Relaxed crystal structures

Na2SiO3 (Cmc21), relaxed in PBEsol:
{"group": "Cmc2_1", "cell": {"a": 10.533, "b": 6.092, "c": 4.817}, "sites": [["Na", "8b", 0.1652, 0.339, 0], ["Si", "4a", 0, 0.1582, 0.5364], ["O", "8b", 0.1303, 0.2886, 0.4804], ["O", "4a", 0, 0.0866, 0.8758]]}

Na2TiO3 (Cmc21), relaxed in PBEsol:
{"group": "Cmc2_1", "cell": {"a": 10.701, "b": 6.327, "c": 5.159}, "sites": [["Na", "8b", 0.1667, 0.3403, 0], ["Ti", "4a", 0, 0.1605, 0.5261], ["O", "8b", 0.1374, 0.303, 0.4518], ["O", "4a", 0, 0.1148, 0.8852]]}

Na2VO3 (Cmc21), relaxed in r2SCAN:
{"group": "Cmc2_1", "cell": {"a": 10.95, "b": 6.291, "c": 4.798}, "sites": [["Na", "8b", 0.1664, 0.3357, 0], ["V", "4a", 0, 0.1699, 0.5385], ["O", "8b", 0.1379, 0.2987, 0.4854], ["O", "4a", 0, 0.1147, 0.9225]]}

Li2GeO3 (C2/c), relaxed in PBEsol:
{"group": "C2/c", "cell": {"a": 4.948, "b": 8.582, "c": 9.683, "beta": 99.98}, "sites": [["Li", "4c", 0.25, 0.25, 0], ["Li", "4e", 0, 0.5849, 0.25], ["Li", "8f", 0.2405, 0.4203, 0.4996], ["Ge", "4e", 0, 0.2505, 0.25], ["Ge", "4e", 0, 0.9179, 0.25], ["O", "8f", 0.1021, 0.0841, 0.1384], ["O", "8f", 0.1412, 0.4041, 0.1366], ["O", "8f", 0.1431, 0.2349, 0.6389]]}

Sr2ZnO3 (Immm), relaxed in PBEsol:
{"group": "Immm", "cell": {"a": 3.453, "b": 3.966, "c": 12.842}, "sites": [["Zn", "2a", 0, 0, 0], ["Sr", "4i", 0, 0, 0.3502], ["O", "4i", 0, 0, 0.1579], ["O", "2d", 0, 0.5, 0]]}
